Relaxed structures: amorphous SiO2/HfO2 with an oxide layer of 75% W and 25% La

Each slab has the added oxide between SiO2 below and HfO2 above. Learned potentials melted, quenched and relaxed it. DFT then relaxed only its middle, for up to 12 steps.

A slab (Hf24La2O117Si24W6), relaxed in r2SCAN:
173
Lattice="10.5 0 0 0 10.5 0 0 0 30" pbc="T T F"
O 7.487 4.775 5.004
O 4.785 4.361 5.113
O 6.222 2.207 5.276
O 9.976 4.324 5.437
O 2.153 3.563 5.473
O 9.567 6.902 5.469
Si 6.265 3.812 5.562
O 1.538 8.068 5.689
O 0.274 1.742 5.763
Si 8.825 5.439 5.767
O 6.051 10.086 5.836
O 8.296 1.01 5.93
O 9.984 9.557 5.858
Si 0.625 3.317 6.007
Si 3.409 4.463 5.996
O 2.889 5.972 6.018
O 4.306 8.141 6.093
Si 10.488 8.053 6.207
Si 6.728 1.001 6.26
Si 9.77 0.587 6.351
Si 2.859 7.511 6.458
Si 5.507 8.925 6.839
O 6.395 3.799 7.183
O 8.242 5.737 7.253
O 6.797 7.999 7.277
O 3.838 4.085 7.53
O 0.604 3.731 7.562
O 6.477 1.127 7.888
O 0.049 7.833 7.859
O 9.853 0.628 7.957
O 2.609 7.785 8.041
Si 7.15 6.618 8.07
Si 5.287 4.387 8.192
O 4.895 9.647 8.158
O 5.663 5.964 8.258
Si 1.266 8.02 8.919
Si 5.476 0.469 8.96
Si 1.043 3.234 9.07
Si 0.288 0.388 9.233
O 1.279 1.642 9.191
O 4.173 1.409 9.337
O 1.2 9.573 9.357
O 7.7 6.84 9.554
O 2.492 3.671 9.686
O 5.152 3.775 9.679
Si 3.865 2.839 10.033
O 10.309 3.685 10.032
O 6.544 0.357 10.144
O 1.153 7.075 10.247
O 9.806 0.424 10.492
Si 7.765 7.305 11.093
O 7.226 8.777 11.271
O 9.333 7.249 11.449
Si 9.943 3.869 11.603
Si 0.343 6.777 11.646
O 3.82 2.677 11.667
Si 6.668 10.249 11.68
O 4.979 10.424 11.814
O 8.399 4.204 11.939
Si 9.505 0.849 11.989
O 0.371 5.171 12.045
O 6.989 6.326 12.132
O 7.927 0.702 12.254
O 10.088 2.368 12.314
O 4.312 7.699 12.505
O 2.44 9.787 12.746
O 0.859 7.726 12.881
Si 7.576 5.109 13.018
O 10.371 10.345 12.985
W 4.226 9.289 13.083
Si 1.052 9.249 13.425
W 3.524 2.619 13.479
O 6.34 9.644 13.461
O 1.905 2.1 13.824
O 6.414 4.378 13.864
O 8.711 5.62 14.117
O 4.57 1.474 14.209
O 3.812 4.238 14.287
O 8.2 8.128 14.54
Si 7.296 9.491 14.76
O 4.083 9.207 14.855
O 1.09 9.441 15.031
O 5.415 6.656 15.06
O 8.313 0.142 15.19
La 10.472 1.126 15.304
W 5.221 5.004 15.382
W 8.857 6.771 15.617
O 1.497 5.607 16.133
O 6.371 9.324 16.09
O 8.662 2.384 16.424
O 1.214 2.916 16.402
O 10.174 7.668 16.381
O 6.65 4.298 16.536
O 9.501 5.001 16.539
O 7.526 6.739 16.723
O 4.122 5.114 16.771
O 2.997 7.754 16.856
Hf 4.491 9.077 16.855
W 0.796 4.431 17.169
Hf 1.294 8.884 17.212
O 2.974 10.383 17.208
O 10.425 0.096 17.415
W 8.148 3.724 17.481
La 7.533 0.229 17.675
O 5.057 7.64 18.267
O 9.954 3.53 18.469
Hf 3.272 6.444 18.458
O 1.327 7.324 18.588
O 7.766 8.469 18.612
O 1.893 4.678 18.683
O 5.136 10.084 18.65
O 7.497 2.672 18.813
Hf 6.765 6.662 18.822
O 8.118 5.142 18.851
Hf 3.416 0.665 19.135
O 5.051 5.35 19.163
O 1.569 9.751 19.163
O 4.575 2.251 19.412
O 8.662 0.237 19.527
Hf 0.089 0.72 19.459
O 1.823 1.922 19.468
O 3.297 7.494 20.248
Hf 4.978 3.84 20.431
Hf 1.347 3.604 20.49
Hf 8.697 3.735 20.461
O 9.929 7.534 20.471
Hf 1.236 8.23 20.502
Hf 5.083 8.788 20.463
Hf 8.436 8.892 20.487
O 6.665 7.399 20.632
O 10.13 2.287 20.712
O 3.543 10.175 20.892
O 6.838 4.383 21.02
O 3.15 4.477 20.997
O 10.296 4.833 20.961
O 6.651 9.948 21.038
O 10.427 9.928 21.027
O 1.513 3.521 22.626
O 5.015 3.518 22.624
O 8.51 3.52 22.623
O 1.517 8.771 22.63
O 5.01 8.769 22.624
O 8.512 8.769 22.626
O 1.512 0.799 22.822
O 5.011 0.797 22.823
O 8.512 0.796 22.82
O 1.513 6.049 22.82
O 5.013 6.047 22.818
O 8.513 6.048 22.821
Hf 3.262 4.935 23.107
Hf 6.762 4.935 23.107
Hf 10.262 4.936 23.108
Hf 3.261 10.184 23.112
Hf 6.76 10.185 23.108
Hf 10.262 10.186 23.111
Hf 1.512 2.272 24.21
Hf 5.012 2.272 24.211
Hf 8.511 2.272 24.208
Hf 1.514 7.52 24.212
Hf 5.013 7.521 24.208
Hf 8.513 7.521 24.211
O 3.26 1.125 24.637
O 6.762 1.126 24.633
O 10.261 1.127 24.635
O 3.263 3.567 24.582
O 6.762 3.569 24.584
O 10.259 3.568 24.582
O 3.264 6.374 24.633
O 6.763 6.376 24.632
O 10.263 6.375 24.635
O 3.265 8.816 24.588
O 6.76 8.818 24.583
O 10.261 8.817 24.586

A slab (Hf24La2O117Si24W6), relaxed in r2SCAN:
173
Lattice="10.5 0 0 0 10.5 0 0 0 30" pbc="T T F"
O 8.751 1.072 5.031
O 0.899 1.515 5.147
O 9.747 3.645 5.238
O 7.981 8.925 5.308
O 6.188 0.344 5.508
O 9.071 6.394 5.514
O 3.649 1.097 5.562
Si 9.928 2.061 5.618
Si 7.746 10.481 5.748
O 7.373 4.471 5.887
Si 8.949 4.845 6.02
Si 2.13 1.106 6.146
Si 8.864 7.868 6.189
O 10.311 8.581 6.269
Si 5.07 1.144 6.361
O 5.533 2.681 6.527
O 1.906 10.106 6.722
Si 6.373 3.944 7.037
O 9.815 1.931 7.247
O 2.064 2.247 7.279
O 8.029 0.079 7.353
O 5.334 5.141 7.378
Si 0.784 9.171 7.406
O 9.45 4.824 7.577
O 8.181 7.773 7.675
O 4.922 0.519 7.861
O 1.421 7.861 8.091
Si 9.256 0.728 8.186
O 7.304 3.575 8.331
O 10.433 10.126 8.418
O 3.167 4.187 8.528
Si 4.35 5.271 8.647
Si 2.384 2.801 8.742
O 3.718 6.763 8.726
Si 8.492 4.557 8.86
Si 2.17 7.041 9.246
Si 8.049 7.434 9.248
O 7.691 5.874 9.297
Si 4.609 0.845 9.396
O 8.873 1.386 9.588
O 3.231 1.69 9.566
O 1.217 5.762 9.556
O 1.127 3.108 9.664
O 5.776 1.759 10.04
O 9.449 4.272 10.114
O 5.026 4.954 10.085
O 9.42 7.808 10.063
O 6.826 8.055 10.138
Si 0.55 4.489 10.321
O 4.451 9.99 10.259
O 2.344 7.898 10.597
Si 8.999 1.147 11.202
O 8.878 10.05 11.329
Si 9.394 8.564 11.527
Si 6.085 1.962 11.622
Si 5.222 4.942 11.679
Si 6.681 7.695 11.742
O 10.336 1.695 11.879
O 7.653 1.782 11.864
O 0.938 4.509 11.863
Si 4.525 9.891 11.882
O 5.731 3.465 12.105
O 6.19 6.177 12.063
Si 1.972 8.312 12.103
O 0.378 8.607 12.187
O 5.549 8.713 12.321
O 5.099 0.857 12.381
O 8.188 7.831 12.368
O 2.999 9.576 12.436
O 3.828 5.085 12.518
La 1.52 2.666 12.881
O 2.265 7.109 13.126
Si 2.968 5.795 13.699
O 8.756 0.668 14.013
O 2.026 4.71 14.43
O 3.47 1.549 14.944
O 0.011 2.621 14.851
O 4.032 6.412 14.857
O 7.71 2.972 15.287
O 1.017 8.545 15.307
W 9.073 1.593 15.393
O 7.227 8.483 15.359
O 10.323 0.39 16.281
O 7.701 0.444 16.444
O 6.138 5.044 16.412
O 5.033 10.08 16.351
La 0.969 4.182 16.516
W 3.747 1.142 16.593
O 8.964 5.293 16.598
W 6.714 9.456 16.649
W 7.63 4.168 16.732
W 4.144 6.33 16.681
W 0.728 9.394 16.745
O 3.366 4.775 16.925
O 2.429 10.222 16.927
O 5.243 2.091 17.123
O 2.745 7.343 17.149
O 9.241 2.713 17.235
O 5.572 7.473 17.225
O 9.652 8.408 17.229
O 2.433 2.298 17.275
O 7.179 9.098 18.497
O 7.289 3.815 18.555
O 0.987 8.897 18.75
O 0.714 3.603 18.91
O 0.637 6.31 18.95
O 4.032 0.932 19.011
O 4.211 6.19 18.992
Hf 9.469 7.517 18.991
O 0.593 1.05 19.078
O 7.624 1.267 19.131
O 7.692 6.503 19.079
O 4.132 8.715 19.131
Hf 5.747 2.299 19.212
Hf 9.46 2.266 19.196
O 4.066 3.449 19.157
Hf 2.474 7.57 19.326
Hf 5.85 7.583 19.308
Hf 2.356 2.337 19.391
O 9.317 9.044 20.296
O 9.264 3.791 20.511
Hf 0.603 4.954 20.514
Hf 7.61 5.019 20.516
Hf 0.64 10.149 20.519
Hf 7.604 10.272 20.487
Hf 4.138 4.857 20.565
Hf 4.118 10.124 20.563
O 5.981 3.77 20.7
O 2.324 8.981 20.845
O 5.993 9.03 20.774
O 5.801 1.049 20.931
O 2.307 3.786 20.861
O 2.391 6.285 20.938
O 2.359 1.01 20.991
O 9.387 0.993 20.998
O 5.864 6.293 20.977
O 9.429 6.289 20.975
O 0.627 5.147 22.649
O 4.119 5.139 22.646
O 7.62 5.141 22.644
O 0.619 10.396 22.644
O 4.121 10.391 22.642
O 7.625 10.39 22.642
O 0.622 2.424 22.835
O 4.122 2.417 22.838
O 7.624 2.417 22.838
O 0.624 7.672 22.838
O 4.122 7.666 22.84
O 7.624 7.667 22.839
Hf 2.37 1.306 23.124
Hf 5.872 1.304 23.126
Hf 9.374 1.304 23.127
Hf 2.372 6.554 23.133
Hf 5.872 6.553 23.129
Hf 9.374 6.555 23.128
Hf 0.623 3.89 24.23
Hf 4.121 3.889 24.229
Hf 7.623 3.888 24.227
Hf 0.623 9.142 24.228
Hf 4.123 9.14 24.226
Hf 7.624 9.14 24.227
O 2.372 5.183 24.609
O 5.871 5.181 24.602
O 9.37 5.182 24.599
O 2.371 10.434 24.597
O 5.872 10.432 24.598
O 9.371 10.433 24.602
O 2.37 2.74 24.653
O 5.873 2.74 24.652
O 9.374 2.741 24.655
O 2.372 7.994 24.656
O 5.873 7.991 24.653
O 9.374 7.991 24.655

A slab (Hf24La2O117Si24W6), relaxed in r2SCAN:
173
Lattice="10.5 0 0 0 10.5 0 0 0 31" pbc="T T F"
O 8.5 3.417 5.203
O 6.526 1.433 5.721
Si 7.221 2.867 6.122
O 3.839 0.305 6.291
O 5.876 3.805 6.335
Si 9.366 3.855 6.592
Si 5.399 0.698 6.687
O 9.153 5.465 6.744
O 0.466 3.497 6.812
O 6.089 9.77 6.955
O 1.533 9.385 7.142
Si 2.679 0.043 7.438
O 3.312 3.668 7.435
O 8.234 2.994 7.474
O 7.688 7.738 7.533
Si 4.943 3.433 7.646
O 1.906 1.447 7.67
Si 1.785 3.06 7.737
O 5.182 1.82 7.878
Si 8.811 6.591 7.865
O 10.291 7.312 8.057
Si 6.584 8.789 8.122
Si 1.046 8.331 8.321
O 5.242 8.067 8.745
O 5.672 4.279 8.825
O 2.461 7.602 8.764
O 3.459 9.999 8.784
O 8.081 5.749 9.063
O 1.367 3.552 9.233
O 7.314 9.8 9.171
Si 3.756 8.474 9.316
O 0.505 9.265 9.535
Si 6.91 4.818 9.752
O 7.698 3.582 10.476
Si 1.846 3.963 10.731
O 3.393 4.468 10.783
Si 7.466 9.951 10.769
O 7.232 1.022 10.941
O 3.883 8.671 10.915
O 5.986 5.411 11.02
Si 10.468 9.086 11.03
O 0.88 5.149 11.224
O 8.959 9.585 11.188
O 5.331 2.826 11.319
Si 6.916 2.492 11.386
O 10.475 7.521 11.391
Si 4.787 4.371 11.616
O 6.382 9.045 11.551
O 1.643 2.727 11.769
O 0.97 9.927 11.962
Si 4.862 9.199 12.131
Si 0.843 6.436 12.191
O 2.34 6.96 12.492
O 9.752 1.84 12.614
O 4.64 0.154 12.76
O 7.273 2.56 13.001
Si 0.726 2.372 13.063
O 4.76 4.455 13.202
O 4.599 8.02 13.3
O 7.894 0.112 13.63
Si 8.485 1.609 13.611
O 0.121 6.164 13.595
Si 1.105 10.072 13.568
O 1.491 1.146 13.833
Si 3.042 7.689 13.763
O 8.099 7.973 13.803
O 0.563 3.648 14.019
La 6.825 6.165 13.984
La 4.75 1.95 14.147
O 2.297 9.113 14.078
O 10.224 9.625 14.242
Si 8.611 9.344 14.435
Si 10.251 4.948 14.61
O 8.661 4.843 14.719
O 8.994 1.968 15.092
O 2.899 6.81 15.084
O 6.504 2.046 15.773
O 5.865 4.937 15.785
O 3.669 0.603 15.877
O 0.519 5.309 16.028
O 8.279 9.482 16.001
O 7.042 7.113 16.37
W 8.019 2.389 16.68
Hf 1.73 7.14 16.69
O 0.021 7.972 16.839
O 2.208 3.166 16.877
O 9.877 3.12 17.125
W 6.557 5.583 17.291
O 3.008 8.65 17.254
Hf 8.662 8.176 17.441
O 7.375 3.864 17.537
W 3.342 10.427 17.475
W 0.897 4 17.574
O 8.068 1.187 17.931
O 1.841 0.642 18.07
O 1.636 5.781 18.135
O 5.104 5.941 18.221
O 8.202 6.204 18.311
O 4.803 0.477 18.379
O 8.483 9.246 19.024
O 0.991 3.697 19.368
O 0.48 9.243 19.843
O 9.177 4.234 19.863
Hf 8.163 0.5 20.021
O 10.039 1.364 19.996
O 6.38 1.732 20.006
O 6.626 4.601 20.026
O 3.187 7.055 20.002
O 3.328 9.811 19.968
O 3.281 1.719 20.084
O 3.312 4.564 20.141
O 10.101 6.589 20.101
Hf 1.385 0.483 20.192
O 6.743 6.965 20.153
O 6.268 9.831 20.173
Hf 1.613 5.795 20.262
W 8.364 5.808 20.342
Hf 4.903 5.909 20.392
W 4.832 0.667 20.463
Hf 10.101 3.047 21.33
Hf 6.622 3.241 21.521
Hf 6.751 8.429 21.546
Hf 10.266 8.386 21.451
Hf 3.105 8.467 21.505
O 8.308 2.115 21.627
Hf 3.052 3.185 21.551
O 1.349 2.025 21.652
O 8.48 7.251 21.74
O 4.875 2.05 21.843
O 1.431 7.258 21.771
O 4.917 7.462 21.782
O 8.445 9.827 21.787
O 1.304 4.552 21.891
O 4.948 4.627 22.017
O 8.252 4.754 21.995
O 1.451 9.871 22.003
O 4.697 10.054 21.993
O 3.126 3.491 23.632
O 6.623 3.495 23.635
O 10.129 3.499 23.63
O 3.128 8.743 23.623
O 6.628 8.747 23.627
O 10.127 8.749 23.631
O 3.129 0.77 23.826
O 6.63 0.774 23.82
O 10.129 0.775 23.817
O 3.127 6.017 23.819
O 6.629 6.022 23.822
O 10.126 6.026 23.828
Hf 1.374 4.907 24.114
Hf 4.877 4.902 24.113
Hf 8.378 4.909 24.116
Hf 1.378 10.157 24.109
Hf 4.879 10.156 24.11
Hf 8.379 10.158 24.11
Hf 3.128 2.24 25.216
Hf 6.629 2.24 25.215
Hf 10.129 2.242 25.212
Hf 3.129 7.49 25.207
Hf 6.629 7.493 25.21
Hf 10.128 7.496 25.216
O 1.377 1.092 25.638
O 4.881 1.093 25.637
O 8.379 1.092 25.638
O 1.374 3.534 25.588
O 4.874 3.535 25.592
O 8.38 3.534 25.586
O 1.38 6.345 25.639
O 4.878 6.344 25.633
O 8.376 6.346 25.644
O 1.38 8.786 25.582
O 4.877 8.785 25.581
O 8.377 8.787 25.584

A slab (Hf24La2O117Si24W6), relaxed in r2SCAN:
173
Lattice="10.5 0 0 0 10.5 0 0 0 30" pbc="T T F"
O 1.021 2.878 5.093
O 8.848 3.365 5.072
O 9.662 0.844 5.223
O 8.934 8.699 5.22
O 3.728 3.622 5.258
O 1.872 5.429 5.279
O 8.555 5.945 5.302
O 5.6 1.878 5.561
Si 10.038 2.383 5.612
O 6.349 4.383 5.554
Si 2.183 3.877 5.688
Si 7.954 4.515 5.819
O 3.03 7.819 5.907
Si 5.149 3.364 6.006
Si 9.135 7.288 6.021
Si 8.817 10.15 5.955
O 4.617 9.996 6.075
O 7.244 10.468 6.071
Si 1.817 6.752 6.234
O 0.26 7.228 6.199
Si 5.798 0.552 6.451
Si 4.233 8.568 6.741
O 5.679 7.827 6.936
O 10.024 2.492 7.24
O 2.139 3.711 7.309
O 8.171 4.303 7.434
O 8.223 7.359 7.38
O 9.385 9.998 7.456
O 4.959 3.397 7.634
O 2.187 6.271 7.746
O 5.723 0.973 8.033
Si 6.803 7.678 8.105
Si 9.48 3.697 8.182
O 0.044 4.913 8.285
Si 1.66 4.864 8.341
O 3.749 8.803 8.255
O 1.15 9.013 8.253
Si 10.202 9.527 8.737
Si 5.146 2.277 8.783
O 6.581 6.459 9.144
O 6.794 8.972 9.062
Si 2.481 8.961 9.214
O 10.45 0.48 9.525
O 3.746 1.923 9.512
O 9.157 2.918 9.562
O 4.354 5.327 9.756
O 9.292 8.673 9.754
O 6.128 2.833 9.94
O 2.035 4.394 9.852
O 7.938 0.508 10.059
Si 9.284 1.413 10.188
O 2.429 7.691 10.213
Si 7.863 9.394 10.207
O 2.618 10.231 10.187
Si 5.639 6.105 10.373
Si 3.159 1.124 10.793
Si 3.293 4.676 10.816
O 4.948 7.345 11.203
Si 5.841 3.501 11.384
O 6.379 5.05 11.382
Si 3.328 7.327 11.503
O 2.027 1.953 11.585
O 4.206 3.582 11.62
O 7.58 8.928 11.715
O 9.507 1.614 11.767
O 4.313 0.759 11.908
O 2.903 5.813 11.918
O 6.591 2.621 12.501
O 3.014 8.364 12.673
Hf 0.572 1.712 12.876
O 0.022 3.96 12.867
O 0.92 10.195 12.891
O 8.752 6.386 13.407
Si 4.51 0.698 13.516
Si 2.136 9.393 13.529
O 6.007 0.07 13.825
La 7.819 8.874 13.839
W 9.372 4.803 13.915
O 8.34 0.785 14.154
W 6.959 1.892 14.239
O 3.228 10.432 14.152
O 4.814 2.082 14.335
O 8.059 3.624 14.288
O 1.508 8.431 14.715
O 0.671 1.81 14.871
O 10.279 5.17 15.403
O 9.624 9.075 15.713
O 6.808 2.165 15.967
O 5.865 7.766 16.199
W 0.705 8.672 16.338
O 4.599 0.029 16.53
O 5.42 4.981 16.49
O 3.065 8.259 16.73
Hf 0.62 1.882 16.813
La 4.557 2.52 16.867
O 8.006 6.1 17.009
O 2.177 2.972 17.192
O 9.78 3.247 17.179
O 0.388 7.151 17.183
W 4.621 8.89 17.185
O 1.209 10.218 17.209
W 6.253 6.212 17.396
Hf 9.938 5.2 17.46
O 6.756 9.86 17.921
O 5.274 7.434 18.519
O 5.873 2.312 18.758
O 3.698 4.644 18.937
O 4.057 9.455 18.916
O 0.806 1.525 18.976
O 0.839 5.034 18.959
O 6.327 5.212 19.029
O 9.256 9.212 18.955
O 8.81 4.833 19.115
O 3.397 1.647 19.162
O 8.386 1.422 19.344
Hf 2.204 3.397 19.313
W 7.655 10.009 19.413
Hf 7.455 3.317 19.498
Hf 2.2 10.388 19.512
O 1.448 8.541 19.593
O 6.997 8.448 20.216
Hf 4.793 5.039 20.509
O 6.19 0.185 20.566
Hf 4.896 1.733 20.564
Hf 10.133 4.955 20.632
Hf 5.022 8.709 20.607
Hf 10.112 1.577 20.657
Hf 10.322 8.72 20.658
O 0.865 3.298 20.866
O 0.927 0.048 21.04
O 6.148 3.446 20.976
O 9.559 6.872 21.037
O 8.851 3.336 21.119
O 3.58 3.413 21.117
O 4.153 6.91 21.069
O 3.675 10.369 21.128
O 8.923 10.318 21.178
O 4.908 1.645 22.797
O 10.155 1.642 22.778
O 4.906 5.144 22.797
O 10.155 5.137 22.782
O 4.908 8.639 22.796
O 10.156 8.643 22.779
O 2.38 1.641 22.984
O 7.627 1.638 22.981
O 2.381 5.138 22.987
O 7.626 5.14 22.975
O 2.382 8.643 22.986
O 7.627 8.638 22.972
Hf 3.498 3.389 23.283
Hf 8.744 3.39 23.259
Hf 3.499 6.891 23.28
Hf 8.746 6.889 23.259
Hf 3.496 10.392 23.279
Hf 8.744 10.389 23.258
Hf 0.903 1.639 24.367
Hf 6.163 1.637 24.379
Hf 0.907 5.136 24.369
Hf 6.163 5.139 24.376
Hf 0.907 8.64 24.367
Hf 6.165 8.636 24.374
O 10.113 3.388 24.734
O 10.114 6.89 24.734
O 10.111 10.395 24.733
O 2.055 3.386 24.804
O 4.869 3.393 24.756
O 7.311 3.39 24.792
O 2.054 6.889 24.796
O 4.867 6.89 24.756
O 7.312 6.889 24.79
O 2.053 10.389 24.8
O 4.867 10.392 24.751
O 7.311 10.383 24.793

A slab (Hf24La2O117Si24W6), relaxed in r2SCAN:
173
Lattice="10.5 0 0 0 10.5 0 0 0 31" pbc="T T F"
O 0.058 4.29 5.427
O 0.013 8.662 5.419
O 9.067 2.102 5.535
O 8.322 10.027 5.498
O 1.52 6.485 5.67
O 8.272 7.332 5.693
O 6.614 1.457 5.816
O 2.605 4.09 5.792
O 2.578 8.879 5.758
O 8.034 4.657 5.889
Si 9.26 3.594 6.096
Si 1.286 8.006 6.147
Si 9.034 8.709 6.068
Si 8.101 0.973 6.171
Si 1.323 4.971 6.167
O 4.821 10.1 6.182
O 4.25 2.17 6.276
O 4.728 7.453 6.313
O 4.949 4.838 6.614
Si 3.943 8.838 6.609
Si 5.319 1.043 6.672
Si 3.852 3.66 6.704
Si 8.076 6.075 6.696
Si 5.199 6.271 7.319
O 6.773 6.34 7.58
O 9.481 3.463 7.713
O 9.126 8.83 7.693
O 8.233 0.871 7.794
O 1.112 4.947 7.795
O 9.29 6.03 7.778
O 1.049 8.034 7.76
O 3.565 8.89 8.188
O 5.707 0.946 8.262
O 3.523 3.583 8.264
Si 10.117 4.784 8.417
Si 10.39 8.672 8.695
O 4.507 6.543 8.766
Si 7.152 0.854 9.013
O 1.491 1.993 9.041
O 0.291 10.158 9.183
Si 4.065 7.941 9.441
Si 2.796 2.867 9.454
O 7.546 2.154 9.919
Si 0.771 0.92 10.032
O 10.297 4.73 10.018
O 9.976 7.856 10.051
O 7.051 10.153 10.074
O 3.883 1.928 10.168
O 5.434 8.245 10.26
O 2.329 3.939 10.529
O 2.871 8.032 10.5
O 10.024 1.658 10.768
O 1.908 0.459 11.104
Si 1.052 4.697 11.086
Si 5.916 9.526 11.081
Si 8.538 2.121 11.196
O 6.898 5.684 11.246
Si 3.437 0.947 11.357
O 4.556 10.322 11.385
O 1.585 6.129 11.451
Si 9.908 8.024 11.683
O 8.504 3.617 11.87
Si 2.228 7.533 11.906
O 9.116 9.336 12.144
O 7.95 1.17 12.342
O 0.876 8.356 12.254
O 0.586 3.983 12.45
O 9.171 6.671 12.35
W 7.931 5.237 12.499
O 6.617 9.37 12.535
O 3.452 1.74 12.75
Si 7.988 10.165 12.93
O 3.226 7.582 13.151
O 6.725 4.958 13.809
O 1.286 5.95 14.146
W 0.625 4.347 14.314
O 1.602 2.655 14.386
O 9.39 4.522 14.39
O 8.246 10.363 14.493
W 3.345 1.967 14.594
O 4.939 2.812 14.644
O 3.511 0.297 15.073
O 3.792 5.065 15.138
Hf 3.046 7.063 15.094
W 5.731 4.5 15.572
O 6.154 6.138 16.067
O 1.606 7.872 16.123
O 4.382 8.078 16.139
Si 8.114 10.224 16.1
O 6.978 3.402 16.199
O 1.25 4.4 16.198
O 8.097 8.664 16.398
O 3.094 2.493 16.456
O 6.868 0.683 16.657
O 9.249 0.516 17.015
W 2.878 4.274 17.058
O 4.808 4.24 17.234
O 9.164 3.199 17.415
O 3.052 6.134 17.369
La 4.261 10.132 17.37
W 7.875 2.122 17.692
Hf 5.049 6.956 17.871
Hf 1.646 7.84 18.089
Hf 8.098 7.854 18.206
O 6.048 8.62 18.221
O 10.186 8.241 18.302
O 1.646 9.903 18.319
O 6.914 6.174 18.476
O 6.521 2.828 18.72
O 2.496 3.88 18.74
O 3.589 8.27 18.801
Hf 10.23 10.338 18.853
O 4.18 1.164 19.349
O 8.447 1.397 19.328
O 8.296 9.327 19.441
O 0.548 1.719 19.488
O 1.435 6.18 19.508
O 4.836 6.098 19.898
O 8.824 6.606 20.029
Hf 2.451 2.093 20.076
Hf 5.608 2.258 20.435
Hf 6.87 5.9 20.47
Hf 3.063 5.327 20.574
O 9.351 3.938 20.749
O 4.013 3.364 20.83
Hf 10.466 5.645 20.852
O 10.036 10.252 20.904
Hf 9.57 2.007 20.971
La 4.66 9.081 21.02
O 6.768 7.734 21.144
Hf 8.911 8.498 21.241
O 1.589 3.958 21.265
O 5.964 0.562 21.425
O 6.578 4.023 21.377
O 2.287 0.955 21.54
O 0.047 7.499 21.724
O 2.469 6.475 21.966
O 8.252 1.602 22.536
O 0.237 2.073 22.76
O 3.248 9.519 22.823
O 0.015 5.294 22.932
O 8.26 6.411 22.986
O 8.432 9.241 23.042
O 4.843 5.625 23.102
O 5.747 8.999 23.183
Hf 1.35 3.794 23.348
Hf 1.636 0.448 23.383
Hf 6.335 4.106 23.369
Hf 6.777 0.345 23.451
O 5.64 2.184 23.523
Hf 1.242 7.055 23.605
O 0.784 9.024 23.719
O 2.663 2.344 23.875
Hf 6.914 7.528 24.131
Hf 9.334 2.03 24.293
O 7.968 3.525 24.415
O 2.278 5.25 24.354
Hf 9.123 5.337 24.511
Hf 4.122 9.164 24.586
O 6.845 5.601 24.817
O 2.826 7.578 24.812
Hf 9.507 9.308 24.752
O 0.155 0.58 24.904
O 10.43 3.718 24.936
Hf 4.133 5.838 24.917
O 8.156 0.486 24.959
Hf 4.249 1.935 24.956
O 10.206 6.997 24.997
O 2.927 0.227 25.116
O 5.441 0.245 25.077
O 5.211 7.551 25.35
O 4.58 3.885 25.431
O 7.973 8.286 25.523
